Relaxed crystal structures

La36Mo5O66(SO6) (P-1), relaxed in r2SCAN:
{"group": "P-1", "cell": {"a": 12.312, "b": 12.313, "c": 14.274, "alpha": 65.53, "beta": 79.26, "gamma": 66.92}, "sites": [["La", "2i", 0.0261, 0.6347, 0.5182], ["La", "2i", 0.0271, 0.3299, 0.7504], ["La", "2i", 0.0716, 0.9291, 0.3027], ["La", "2i", 0.0942, 0.2383, 0.0299], ["La", "2i", 0.1391, 0.532, 0.8163], ["La", "2i", 0.1396, 0.8357, 0.5841], ["La", "2i", 0.1984, 0.497, 0.0825], ["La", "2i", 0.198, 0.7978, 0.8522], ["La", "2i", 0.2388, 0.0953, 0.6376], ["La", "2i", 0.2614, 0.4054, 0.3626], ["La", "2i", 0.3069, 0.0036, 0.9175], ["La", "2i", 0.3093, 0.6977, 0.1466], ["La", "2i", 0.3602, 0.9685, 0.1844], ["La", "2i", 0.3609, 0.6638, 0.4161], ["La", "2i", 0.4054, 0.266, 0.9703], ["La", "2i", 0.4282, 0.5719, 0.6999], ["La", "2i", 0.4735, 0.866, 0.4815], ["La", "2i", 0.4741, 0.1743, 0.2476], ["Mo", "1a", 0, 0, 0], ["Mo", "2i", 0.1677, 0.1667, 0.3331], ["Mo", "2i", 0.3336, 0.3343, 0.6668], ["S", "1e", 0.5, 0.5, 0], ["O", "2i", 0.0063, 0.2878, 0.3206], ["O", "2i", 0.0103, 0.0396, 0.1155], ["O", "2i", 0.0119, 0.4181, 0.8733], ["O", "2i", 0.0366, 0.2125, 0.6543], ["O", "2i", 0.0668, 0.1308, 0.9159], ["O", "2i", 0.072, 0.5147, 0.4093], ["O", "2i", 0.0972, 0.6527, 0.9248], ["O", "2i", 0.102, 0.0357, 0.4177], ["O", "2i", 0.1316, 0.9522, 0.6805], ["O", "2i", 0.1539, 0.7488, 0.4603], ["O", "2i", 0.156, 0.1281, 0.2173], ["O", "2i", 0.1623, 0.8779, 0.0126], ["O", "2i", 0.172, 0.4539, 0.6556], ["O", "2i", 0.1784, 0.2076, 0.4484], ["O", "2i", 0.1797, 0.5864, 0.2058], ["O", "2i", 0.2019, 0.3799, 0.989], ["O", "2i", 0.2354, 0.299, 0.2476], ["O", "2i", 0.2376, 0.6811, 0.7427], ["O", "2i", 0.2613, 0.8197, 0.2567], ["O", "2i", 0.2681, 0.2022, 0.7518], ["O", "2i", 0.297, 0.1212, 0.0123], ["O", "2i", 0.3205, 0.9166, 0.7937], ["O", "2i", 0.3225, 0.2951, 0.5513], ["O", "2i", 0.3287, 0.0472, 0.345], ["O", "2i", 0.3453, 0.3745, 0.7834], ["O", "2i", 0.3466, 0.7504, 0.5409], ["O", "2i", 0.3564, 0.6096, 0.9858], ["O", "2i", 0.3712, 0.5471, 0.3191], ["O", "2i", 0.3993, 0.4653, 0.5831], ["O", "2i", 0.4071, 0.8474, 0.0765], ["O", "2i", 0.4288, 0.984, 0.5918], ["O", "2i", 0.4431, 0.3814, 0.0774], ["O", "2i", 0.4634, 0.2872, 0.3466], ["O", "2i", 0.486, 0.0855, 0.1266], ["O", "2i", 0.4889, 0.4684, 0.8949], ["O", "2i", 0.495, 0.2132, 0.6792]]}

La35LuMo6O72 (P1), relaxed in r2SCAN:
{"group": "P1", "cell": {"a": 12.306, "b": 14.296, "c": 12.337, "alpha": 65.52, "beta": 113.2, "gamma": 100.76}, "sites": [["Lu", "1a", 0.7343, 0.3572, 0.4182], ["La", "1a", 0.9279, 0.3038, 0.9289], ["La", "1a", 0.639, 0.417, 0.6641], ["La", "1a", 0.0225, 0.2528, 0.6643], ["La", "1a", 0.9688, 0.5176, 0.6306], ["La", "1a", 0.6936, 0.1487, 0.6991], ["La", "1a", 0.5719, 0.6959, 0.5718], ["La", "1a", 0.7626, 0.6384, 0.0929], ["La", "1a", 0.4715, 0.7491, 0.8303], ["La", "1a", 0.8618, 0.5834, 0.8371], ["La", "1a", 0.8066, 0.8524, 0.7994], ["La", "1a", 0.5264, 0.4816, 0.8668], ["La", "1a", 0.4046, 0.0297, 0.7378], ["La", "1a", 0.5952, 0.9688, 0.2623], ["La", "1a", 0.3071, 0.0836, 0.9977], ["La", "1a", 0.6939, 0.9166, 0.0024], ["La", "1a", 0.64, 0.1844, 0.9685], ["La", "1a", 0.3598, 0.8149, 0.0322], ["La", "1a", 0.2385, 0.363, 0.9049], ["La", "1a", 0.4309, 0.3039, 0.4292], ["La", "1a", 0.1398, 0.4163, 0.1637], ["La", "1a", 0.5317, 0.2513, 0.1728], ["La", "1a", 0.4799, 0.5164, 0.1399], ["La", "1a", 0.194, 0.1488, 0.199], ["La", "1a", 0.0723, 0.696, 0.0714], ["La", "1a", 0.2603, 0.6359, 0.5952], ["La", "1a", 0.9719, 0.7495, 0.3302], ["La", "1a", 0.3603, 0.5822, 0.3376], ["La", "1a", 0.3065, 0.8505, 0.3012], ["La", "1a", 0.0203, 0.4807, 0.3627], ["La", "1a", 0.9051, 0.0302, 0.237], ["La", "1a", 0.0944, 0.9713, 0.7617], ["La", "1a", 0.8043, 0.0855, 0.4935], ["La", "1a", 0.1936, 0.9168, 0.503], ["La", "1a", 0.1402, 0.1851, 0.4672], ["La", "1a", 0.8598, 0.8156, 0.532], ["Mo", "1a", -0.0001, 0.0007, -0.0009], ["Mo", "1a", 0.8327, 0.3349, 0.167], ["Mo", "1a", 0.6677, 0.6627, 0.3359], ["Mo", "1a", 0.5003, 0, 0.4999], ["Mo", "1a", 0.3322, 0.3329, 0.6669], ["Mo", "1a", 0.1672, 0.666, 0.8339], ["O", "1a", 0.8129, 0.2119, 0.574], ["O", "1a", 0.8456, 0.4603, 0.7491], ["O", "1a", 0.738, 0.257, 0.8185], ["O", "1a", 0.9126, 0.4103, 0.504], ["O", "1a", 0.0349, 0.3462, 0.784], ["O", "1a", 0.6375, 0.3266, 0.5435], ["O", "1a", 0.1767, 0.5508, 0.7935], ["O", "1a", 0.4906, 0.1172, 0.5392], ["O", "1a", 0.7673, 0.2588, 0.3008], ["O", "1a", 0.9006, 0.4161, 0.0345], ["O", "1a", 0.4938, 0.3203, 0.7868], ["O", "1a", 0.1694, 0.3465, 0.5464], ["O", "1a", 0.6539, 0.5393, 0.7529], ["O", "1a", 0.6788, 0.7944, 0.9132], ["O", "1a", 0.5723, 0.5906, 0.9861], ["O", "1a", 0.7616, 0.7431, 0.6809], ["O", "1a", 0.8699, 0.6801, 0.953], ["O", "1a", 0.4628, 0.6537, 0.7133], ["O", "1a", 0.011, 0.8852, 0.96], ["O", "1a", 0.3227, 0.4488, 0.7063], ["O", "1a", 0.5995, 0.5824, 0.467], ["O", "1a", 0.7311, 0.7463, 0.2021], ["O", "1a", 0.3281, 0.6532, 0.9544], ["O", "1a", 0.0049, 0.6788, 0.7135], ["O", "1a", 0.4868, 0.8726, 0.9181], ["O", "1a", 0.514, 0.1268, 0.0836], ["O", "1a", 0.4047, 0.9234, 0.1524], ["O", "1a", 0.5946, 0.0761, 0.8466], ["O", "1a", 0.7022, 0.0109, 0.1201], ["O", "1a", 0.2973, 0.9881, 0.8798], ["O", "1a", 0.8425, 0.2165, 0.1302], ["O", "1a", 0.1565, 0.7826, 0.8728], ["O", "1a", 0.4348, 0.9167, 0.6315], ["O", "1a", 0.5664, 0.084, 0.3683], ["O", "1a", 0.1615, 0.9884, 0.1192], ["O", "1a", 0.8374, 0.0132, 0.8778], ["O", "1a", 0.3214, 0.2066, 0.0853], ["O", "1a", 0.349, 0.4589, 0.2496], ["O", "1a", 0.2412, 0.2573, 0.32], ["O", "1a", 0.4288, 0.409, 0.0174], ["O", "1a", 0.5499, 0.3467, 0.2935], ["O", "1a", 0.1306, 0.3211, 0.0456], ["O", "1a", 0.6831, 0.5422, 0.3105], ["O", "1a", 0.989, 0.1158, 0.0401], ["O", "1a", 0.2669, 0.2487, 0.7975], ["O", "1a", 0.3991, 0.4165, 0.5348], ["O", "1a", 0.9948, 0.3211, 0.2875], ["O", "1a", 0.6704, 0.3435, 0.0458], ["O", "1a", 0.153, 0.5381, 0.2521], ["O", "1a", 0.1789, 0.7932, 0.4153], ["O", "1a", 0.0703, 0.5881, 0.4856], ["O", "1a", 0.2623, 0.7419, 0.1817], ["O", "1a", 0.3689, 0.6785, 0.4537], ["O", "1a", 0.9644, 0.6554, 0.2123], ["O", "1a", 0.5108, 0.8842, 0.4615], ["O", "1a", 0.8237, 0.4549, 0.1942], ["O", "1a", 0.1008, 0.5824, 0.9655], ["O", "1a", 0.233, 0.7507, 0.702], ["O", "1a", 0.8304, 0.6566, 0.4549], ["O", "1a", 0.507, 0.6751, 0.2137], ["O", "1a", 0.9871, 0.8735, 0.4173], ["O", "1a", 0.0116, 0.1287, 0.5812], ["O", "1a", 0.9046, 0.9257, 0.6509], ["O", "1a", 0.0952, 0.0766, 0.3474], ["O", "1a", 0.2017, 0.0122, 0.6201], ["O", "1a", 0.7971, 0.9895, 0.3782], ["O", "1a", 0.3426, 0.2177, 0.6258], ["O", "1a", 0.6563, 0.7807, 0.3741], ["O", "1a", 0.9327, 0.9158, 0.1298], ["O", "1a", 0.0633, 0.0861, 0.8666], ["O", "1a", 0.6623, 0.9892, 0.6198], ["O", "1a", 0.3387, 0.0126, 0.3798]]}

La36Mo5TeO72 (P-1), relaxed in r2SCAN:
{"group": "P-1", "cell": {"a": 12.35, "b": 12.35, "c": 14.315, "alpha": 65.52, "beta": 79.27, "gamma": 66.91}, "sites": [["La", "2i", 0.0266, 0.6342, 0.5179], ["La", "2i", 0.0279, 0.3302, 0.7494], ["La", "2i", 0.0713, 0.929, 0.3041], ["La", "2i", 0.0949, 0.2372, 0.0298], ["La", "2i", 0.1397, 0.836, 0.5837], ["La", "2i", 0.1412, 0.5317, 0.8156], ["La", "2i", 0.1916, 0.496, 0.084], ["La", "2i", 0.1936, 0.8004, 0.8511], ["La", "2i", 0.2384, 0.0952, 0.637], ["La", "2i", 0.2614, 0.4047, 0.3627], ["La", "2i", 0.3046, 0.7004, 0.1497], ["La", "2i", 0.3062, 0.002, 0.9172], ["La", "2i", 0.3605, 0.6636, 0.4168], ["La", "2i", 0.3596, 0.9678, 0.1851], ["La", "2i", 0.4048, 0.2602, 0.9694], ["La", "2i", 0.4287, 0.5714, 0.6964], ["La", "2i", 0.4731, 0.1698, 0.2501], ["La", "2i", 0.4734, 0.8658, 0.4821], ["Mo", "1a", 0, 0, 0], ["Mo", "2i", 0.1664, 0.1667, 0.3335], ["Mo", "2i", 0.3336, 0.3331, 0.6664], ["Te", "1e", 0.5, 0.5, 0], ["O", "2i", 0.0053, 0.287, 0.3207], ["O", "2i", 0.0106, 0.0393, 0.1157], ["O", "2i", 0.0144, 0.4172, 0.8726], ["O", "2i", 0.0363, 0.2128, 0.6544], ["O", "2i", 0.0659, 0.1312, 0.9159], ["O", "2i", 0.0721, 0.5141, 0.4095], ["O", "2i", 0.0943, 0.6522, 0.924], ["O", "2i", 0.1008, 0.0353, 0.4176], ["O", "2i", 0.1307, 0.9534, 0.6788], ["O", "2i", 0.1537, 0.7484, 0.4607], ["O", "2i", 0.1561, 0.1272, 0.2178], ["O", "2i", 0.1612, 0.8796, 0.0123], ["O", "2i", 0.1723, 0.4532, 0.6543], ["O", "2i", 0.1769, 0.2063, 0.449], ["O", "2i", 0.1785, 0.585, 0.2063], ["O", "2i", 0.203, 0.3787, 0.9881], ["O", "2i", 0.2325, 0.2981, 0.2492], ["O", "2i", 0.239, 0.6808, 0.7426], ["O", "2i", 0.2609, 0.8198, 0.2582], ["O", "2i", 0.2681, 0.2015, 0.7508], ["O", "2i", 0.2965, 0.1192, 0.0127], ["O", "2i", 0.3204, 0.9152, 0.7935], ["O", "2i", 0.3228, 0.2939, 0.5508], ["O", "2i", 0.3278, 0.0468, 0.3457], ["O", "2i", 0.3377, 0.621, 0.9879], ["O", "2i", 0.3441, 0.3726, 0.7823], ["O", "2i", 0.3463, 0.7515, 0.5397], ["O", "2i", 0.369, 0.5466, 0.3213], ["O", "2i", 0.3993, 0.4647, 0.5826], ["O", "2i", 0.4051, 0.8473, 0.0769], ["O", "2i", 0.4278, 0.9859, 0.5905], ["O", "2i", 0.4337, 0.3679, 0.0848], ["O", "2i", 0.4636, 0.2867, 0.3459], ["O", "2i", 0.4872, 0.0817, 0.1269], ["O", "2i", 0.4891, 0.4603, 0.8837], ["O", "2i", 0.4948, 0.2132, 0.6786]]}

La36WMo5O72 (P-1), relaxed in r2SCAN:
{"group": "P-1", "cell": {"a": 12.342, "b": 12.342, "c": 14.31, "alpha": 65.55, "beta": 79.26, "gamma": 66.92}, "sites": [["La", "2i", 0.0272, 0.3304, 0.7498], ["La", "2i", 0.0266, 0.6343, 0.5179], ["La", "2i", 0.0716, 0.9288, 0.3037], ["La", "2i", 0.095, 0.2383, 0.0298], ["La", "2i", 0.1395, 0.8363, 0.5835], ["La", "2i", 0.1402, 0.5323, 0.8153], ["La", "2i", 0.1939, 0.4972, 0.083], ["La", "2i", 0.1936, 0.8008, 0.851], ["La", "2i", 0.2384, 0.0954, 0.6371], ["La", "2i", 0.2616, 0.4047, 0.3629], ["La", "2i", 0.3066, 0.0031, 0.9168], ["La", "2i", 0.3068, 0.6991, 0.1487], ["La", "2i", 0.3604, 0.6639, 0.4163], ["La", "2i", 0.3597, 0.9679, 0.1846], ["La", "2i", 0.405, 0.2622, 0.9703], ["La", "2i", 0.4284, 0.5712, 0.6962], ["La", "2i", 0.4727, 0.1696, 0.2503], ["La", "2i", 0.4735, 0.8656, 0.4821], ["W", "1a", 0, 0, 0], ["Mo", "1e", 0.5, 0.5, 0], ["Mo", "2i", 0.1666, 0.1667, 0.3334], ["Mo", "2i", 0.3334, 0.3334, 0.6666], ["O", "2i", 0.0053, 0.2867, 0.3211], ["O", "2i", 0.0103, 0.0392, 0.1159], ["O", "2i", 0.0128, 0.4182, 0.873], ["O", "2i", 0.0362, 0.2131, 0.6544], ["O", "2i", 0.0655, 0.1318, 0.9159], ["O", "2i", 0.0722, 0.5141, 0.4095], ["O", "2i", 0.0946, 0.6526, 0.9238], ["O", "2i", 0.1008, 0.0351, 0.4174], ["O", "2i", 0.1306, 0.9536, 0.6788], ["O", "2i", 0.1538, 0.7485, 0.4604], ["O", "2i", 0.1562, 0.1272, 0.2176], ["O", "2i", 0.1614, 0.88, 0.0124], ["O", "2i", 0.172, 0.4534, 0.6544], ["O", "2i", 0.1772, 0.2061, 0.4491], ["O", "2i", 0.1796, 0.5848, 0.2063], ["O", "2i", 0.203, 0.3799, 0.9877], ["O", "2i", 0.2324, 0.2982, 0.2492], ["O", "2i", 0.2389, 0.6807, 0.7426], ["O", "2i", 0.2611, 0.8192, 0.2572], ["O", "2i", 0.2676, 0.2018, 0.7508], ["O", "2i", 0.2971, 0.1205, 0.0122], ["O", "2i", 0.3206, 0.9153, 0.7937], ["O", "2i", 0.3229, 0.2938, 0.5509], ["O", "2i", 0.328, 0.0466, 0.3456], ["O", "2i", 0.3387, 0.6201, 0.9877], ["O", "2i", 0.3438, 0.3729, 0.7824], ["O", "2i", 0.3463, 0.7514, 0.5395], ["O", "2i", 0.3695, 0.5464, 0.3211], ["O", "2i", 0.3991, 0.4648, 0.5825], ["O", "2i", 0.4055, 0.8475, 0.0761], ["O", "2i", 0.4279, 0.9859, 0.5905], ["O", "2i", 0.4342, 0.3685, 0.0841], ["O", "2i", 0.4638, 0.287, 0.3456], ["O", "2i", 0.4869, 0.0821, 0.1271], ["O", "2i", 0.4895, 0.4605, 0.8843], ["O", "2i", 0.4947, 0.2132, 0.679]]}

La35YMo6O72 (P1), relaxed in r2SCAN:
{"group": "P1", "cell": {"a": 12.31, "b": 14.3, "c": 12.329, "alpha": 65.53, "beta": 113.1, "gamma": 100.73}, "sites": [["Y", "1a", 0.7368, 0.3591, 0.4111], ["La", "1a", 0.9281, 0.3039, 0.9291], ["La", "1a", 0.6396, 0.4168, 0.6631], ["La", "1a", 0.0236, 0.2518, 0.6657], ["La", "1a", 0.97, 0.5174, 0.6317], ["La", "1a", 0.6938, 0.1495, 0.698], ["La", "1a", 0.5718, 0.696, 0.5713], ["La", "1a", 0.7625, 0.637, 0.0947], ["La", "1a", 0.4724, 0.7491, 0.8305], ["La", "1a", 0.8611, 0.584, 0.8364], ["La", "1a", 0.8068, 0.8519, 0.8001], ["La", "1a", 0.5264, 0.4816, 0.866], ["La", "1a", 0.4052, 0.0296, 0.7377], ["La", "1a", 0.5951, 0.9691, 0.262], ["La", "1a", 0.3068, 0.0834, 0.9973], ["La", "1a", 0.6941, 0.9168, 0.0023], ["La", "1a", 0.6399, 0.1843, 0.9679], ["La", "1a", 0.3598, 0.815, 0.032], ["La", "1a", 0.2384, 0.3629, 0.9046], ["La", "1a", 0.4312, 0.3039, 0.4289], ["La", "1a", 0.1406, 0.4164, 0.1644], ["La", "1a", 0.5303, 0.2509, 0.1717], ["La", "1a", 0.4782, 0.5168, 0.1379], ["La", "1a", 0.1937, 0.1487, 0.199], ["La", "1a", 0.0723, 0.6959, 0.0714], ["La", "1a", 0.2607, 0.6362, 0.5954], ["La", "1a", 0.9723, 0.7494, 0.3303], ["La", "1a", 0.3606, 0.5825, 0.3372], ["La", "1a", 0.3065, 0.8506, 0.3011], ["La", "1a", 0.0223, 0.4809, 0.3642], ["La", "1a", 0.9052, 0.0298, 0.2374], ["La", "1a", 0.0947, 0.9708, 0.7618], ["La", "1a", 0.8049, 0.0847, 0.4944], ["La", "1a", 0.1938, 0.9168, 0.503], ["La", "1a", 0.1407, 0.1849, 0.4676], ["La", "1a", 0.8597, 0.8154, 0.5319], ["Mo", "1a", -0.0001, 0.0005, -0.0008], ["Mo", "1a", 0.8325, 0.3343, 0.1679], ["Mo", "1a", 0.6675, 0.6637, 0.3349], ["Mo", "1a", 0.5003, -0.0001, 0.4999], ["Mo", "1a", 0.3329, 0.3328, 0.6668], ["Mo", "1a", 0.1671, 0.666, 0.8337], ["O", "1a", 0.8155, 0.2106, 0.576], ["O", "1a", 0.8463, 0.4601, 0.7501], ["O", "1a", 0.7388, 0.2571, 0.8186], ["O", "1a", 0.9172, 0.4099, 0.5074], ["O", "1a", 0.0349, 0.3455, 0.7853], ["O", "1a", 0.6364, 0.3254, 0.5431], ["O", "1a", 0.1766, 0.5507, 0.7935], ["O", "1a", 0.4905, 0.1168, 0.5392], ["O", "1a", 0.7655, 0.2544, 0.3011], ["O", "1a", 0.8979, 0.4178, 0.0363], ["O", "1a", 0.4945, 0.3206, 0.7866], ["O", "1a", 0.1704, 0.346, 0.5466], ["O", "1a", 0.6538, 0.5394, 0.7518], ["O", "1a", 0.6793, 0.7938, 0.9144], ["O", "1a", 0.5726, 0.5903, 0.9859], ["O", "1a", 0.7613, 0.743, 0.681], ["O", "1a", 0.8698, 0.6793, 0.9537], ["O", "1a", 0.4631, 0.6538, 0.7132], ["O", "1a", 0.0109, 0.8848, 0.9603], ["O", "1a", 0.3228, 0.4488, 0.7061], ["O", "1a", 0.5997, 0.5825, 0.4663], ["O", "1a", 0.7317, 0.7474, 0.2019], ["O", "1a", 0.3281, 0.6534, 0.954], ["O", "1a", 0.005, 0.6789, 0.7135], ["O", "1a", 0.4872, 0.8728, 0.918], ["O", "1a", 0.5136, 0.1268, 0.0826], ["O", "1a", 0.405, 0.9234, 0.1523], ["O", "1a", 0.5949, 0.0764, 0.8465], ["O", "1a", 0.7025, 0.0114, 0.1198], ["O", "1a", 0.2973, 0.9878, 0.8797], ["O", "1a", 0.8427, 0.2168, 0.1311], ["O", "1a", 0.1564, 0.7822, 0.8732], ["O", "1a", 0.4346, 0.9163, 0.6316], ["O", "1a", 0.5659, 0.0837, 0.3681], ["O", "1a", 0.1613, 0.9883, 0.1195], ["O", "1a", 0.838, 0.0131, 0.8781], ["O", "1a", 0.3208, 0.2065, 0.0848], ["O", "1a", 0.3483, 0.4592, 0.2492], ["O", "1a", 0.2411, 0.2573, 0.3199], ["O", "1a", 0.4281, 0.4092, 0.0159], ["O", "1a", 0.5467, 0.3469, 0.2907], ["O", "1a", 0.1302, 0.3212, 0.0459], ["O", "1a", 0.6819, 0.5445, 0.3062], ["O", "1a", 0.9889, 0.1159, 0.0398], ["O", "1a", 0.2675, 0.2488, 0.7978], ["O", "1a", 0.3995, 0.4166, 0.5347], ["O", "1a", 0.9945, 0.3212, 0.2877], ["O", "1a", 0.6708, 0.3445, 0.0467], ["O", "1a", 0.1535, 0.5386, 0.252], ["O", "1a", 0.1791, 0.7932, 0.4153], ["O", "1a", 0.0709, 0.5888, 0.4859], ["O", "1a", 0.262, 0.7421, 0.1814], ["O", "1a", 0.3691, 0.6786, 0.4536], ["O", "1a", 0.9642, 0.6547, 0.2127], ["O", "1a", 0.5106, 0.8841, 0.4611], ["O", "1a", 0.8212, 0.4503, 0.2053], ["O", "1a", 0.1007, 0.582, 0.9654], ["O", "1a", 0.2328, 0.7506, 0.7019], ["O", "1a", 0.8298, 0.6559, 0.4546], ["O", "1a", 0.5068, 0.6761, 0.2133], ["O", "1a", 0.9872, 0.8733, 0.4174], ["O", "1a", 0.0123, 0.1279, 0.5816], ["O", "1a", 0.9052, 0.9247, 0.6516], ["O", "1a", 0.0949, 0.0765, 0.3475], ["O", "1a", 0.2024, 0.0123, 0.6201], ["O", "1a", 0.797, 0.9885, 0.3786], ["O", "1a", 0.3434, 0.2176, 0.6263], ["O", "1a", 0.6563, 0.7811, 0.3736], ["O", "1a", 0.933, 0.9158, 0.1303], ["O", "1a", 0.0642, 0.0855, 0.8671], ["O", "1a", 0.662, 0.9886, 0.6198], ["O", "1a", 0.3386, 0.0123, 0.3799]]}

La36CrMo5O72 (P-1), relaxed in r2SCAN:
{"group": "P-1", "cell": {"a": 12.322, "b": 12.322, "c": 14.292, "alpha": 65.59, "beta": 79.24, "gamma": 66.94}, "sites": [["La", "2i", 0.0264, 0.6344, 0.5182], ["La", "2i", 0.0268, 0.3288, 0.7505], ["La", "2i", 0.0722, 0.9284, 0.3026], ["La", "2i", 0.0947, 0.2353, 0.029], ["La", "2i", 0.1393, 0.8362, 0.584], ["La", "2i", 0.1398, 0.532, 0.8158], ["La", "2i", 0.1907, 0.8026, 0.8527], ["La", "2i", 0.1935, 0.4964, 0.0829], ["La", "2i", 0.2383, 0.0951, 0.6371], ["La", "2i", 0.2615, 0.4043, 0.3628], ["La", "2i", 0.3029, 0.0022, 0.9178], ["La", "2i", 0.3053, 0.6996, 0.1485], ["La", "2i", 0.3608, 0.6636, 0.4163], ["La", "2i", 0.3608, 0.9674, 0.1843], ["La", "2i", 0.4053, 0.2615, 0.9704], ["La", "2i", 0.4281, 0.5713, 0.6969], ["La", "2i", 0.4734, 0.1696, 0.2499], ["La", "2i", 0.4737, 0.8654, 0.4819], ["Cr", "1a", 0, 0, 0], ["Mo", "1e", 0.5, 0.5, 0], ["Mo", "2i", 0.1667, 0.1662, 0.333], ["Mo", "2i", 0.3327, 0.3333, 0.6669], ["O", "2i", 0.0052, 0.2867, 0.3208], ["O", "2i", 0.011, 0.0364, 0.112], ["O", "2i", 0.0134, 0.4166, 0.873], ["O", "2i", 0.0361, 0.2128, 0.6541], ["O", "2i", 0.0629, 0.127, 0.918], ["O", "2i", 0.0718, 0.5149, 0.409], ["O", "2i", 0.0936, 0.6524, 0.9242], ["O", "2i", 0.101, 0.0349, 0.4173], ["O", "2i", 0.1294, 0.9535, 0.6799], ["O", "2i", 0.1537, 0.749, 0.46], ["O", "2i", 0.155, 0.8833, 0.0131], ["O", "2i", 0.1558, 0.1264, 0.2172], ["O", "2i", 0.1716, 0.4533, 0.6547], ["O", "2i", 0.1772, 0.2058, 0.4489], ["O", "2i", 0.1794, 0.5841, 0.2063], ["O", "2i", 0.2024, 0.3786, 0.988], ["O", "2i", 0.2325, 0.2979, 0.2489], ["O", "2i", 0.2385, 0.6811, 0.7437], ["O", "2i", 0.2619, 0.8189, 0.2572], ["O", "2i", 0.2665, 0.2015, 0.7515], ["O", "2i", 0.2977, 0.1196, 0.012], ["O", "2i", 0.3199, 0.9147, 0.7939], ["O", "2i", 0.3222, 0.2934, 0.5512], ["O", "2i", 0.3283, 0.0463, 0.3449], ["O", "2i", 0.3382, 0.6207, 0.9877], ["O", "2i", 0.3437, 0.3726, 0.7827], ["O", "2i", 0.3461, 0.7513, 0.5399], ["O", "2i", 0.3693, 0.5466, 0.3205], ["O", "2i", 0.3987, 0.4648, 0.5827], ["O", "2i", 0.4043, 0.8472, 0.0758], ["O", "2i", 0.4278, 0.9857, 0.5906], ["O", "2i", 0.4338, 0.3686, 0.0841], ["O", "2i", 0.4637, 0.287, 0.3456], ["O", "2i", 0.4887, 0.0812, 0.1267], ["O", "2i", 0.4897, 0.4603, 0.8843], ["O", "2i", 0.4944, 0.213, 0.6789]]}

La36Mo5SeO72 (P-1), relaxed in r2SCAN:
{"group": "P-1", "cell": {"a": 12.331, "b": 12.331, "c": 14.295, "alpha": 65.54, "beta": 79.26, "gamma": 66.92}, "sites": [["La", "2i", 0.0263, 0.6345, 0.5181], ["La", "2i", 0.0275, 0.3301, 0.75], ["La", "2i", 0.0715, 0.929, 0.3034], ["La", "2i", 0.0945, 0.2378, 0.0298], ["La", "2i", 0.1401, 0.5319, 0.8159], ["La", "2i", 0.1396, 0.8358, 0.5839], ["La", "2i", 0.1951, 0.4966, 0.0833], ["La", "2i", 0.1958, 0.7992, 0.8515], ["La", "2i", 0.2386, 0.0954, 0.6372], ["La", "2i", 0.2614, 0.4051, 0.3626], ["La", "2i", 0.3066, 0.0028, 0.9174], ["La", "2i", 0.3071, 0.699, 0.1481], ["La", "2i", 0.3599, 0.9682, 0.1847], ["La", "2i", 0.3607, 0.6637, 0.4164], ["La", "2i", 0.4051, 0.2632, 0.9699], ["La", "2i", 0.4284, 0.5718, 0.6981], ["La", "2i", 0.4735, 0.8659, 0.4817], ["La", "2i", 0.4737, 0.172, 0.2489], ["Mo", "1a", 0, 0, 0], ["Mo", "2i", 0.1671, 0.1666, 0.3333], ["Mo", "2i", 0.3336, 0.3338, 0.6666], ["Se", "1e", 0.5, 0.5, 0], ["O", "2i", 0.0059, 0.2874, 0.3207], ["O", "2i", 0.0105, 0.0394, 0.1156], ["O", "2i", 0.0131, 0.4176, 0.873], ["O", "2i", 0.0364, 0.2127, 0.6543], ["O", "2i", 0.0664, 0.1309, 0.9159], ["O", "2i", 0.072, 0.5144, 0.4094], ["O", "2i", 0.0959, 0.6525, 0.9244], ["O", "2i", 0.1014, 0.0356, 0.4176], ["O", "2i", 0.1311, 0.9529, 0.6797], ["O", "2i", 0.1538, 0.7486, 0.4605], ["O", "2i", 0.156, 0.1277, 0.2176], ["O", "2i", 0.1618, 0.8786, 0.0124], ["O", "2i", 0.1722, 0.4536, 0.655], ["O", "2i", 0.1777, 0.2071, 0.4487], ["O", "2i", 0.1791, 0.5858, 0.206], ["O", "2i", 0.2024, 0.3793, 0.9886], ["O", "2i", 0.2341, 0.2986, 0.2483], ["O", "2i", 0.2381, 0.6811, 0.7425], ["O", "2i", 0.2611, 0.8198, 0.2574], ["O", "2i", 0.2681, 0.2019, 0.7513], ["O", "2i", 0.2967, 0.1202, 0.0125], ["O", "2i", 0.3203, 0.9162, 0.7935], ["O", "2i", 0.3226, 0.2946, 0.5511], ["O", "2i", 0.3282, 0.047, 0.3453], ["O", "2i", 0.3448, 0.3737, 0.7829], ["O", "2i", 0.3464, 0.7509, 0.5403], ["O", "2i", 0.3468, 0.616, 0.9867], ["O", "2i", 0.3702, 0.5468, 0.3201], ["O", "2i", 0.3993, 0.465, 0.5828], ["O", "2i", 0.4061, 0.8474, 0.0767], ["O", "2i", 0.4283, 0.9849, 0.5912], ["O", "2i", 0.4381, 0.3744, 0.0816], ["O", "2i", 0.4635, 0.2869, 0.3465], ["O", "2i", 0.4865, 0.0838, 0.1267], ["O", "2i", 0.4885, 0.4645, 0.8889], ["O", "2i", 0.4949, 0.2132, 0.6789]]}
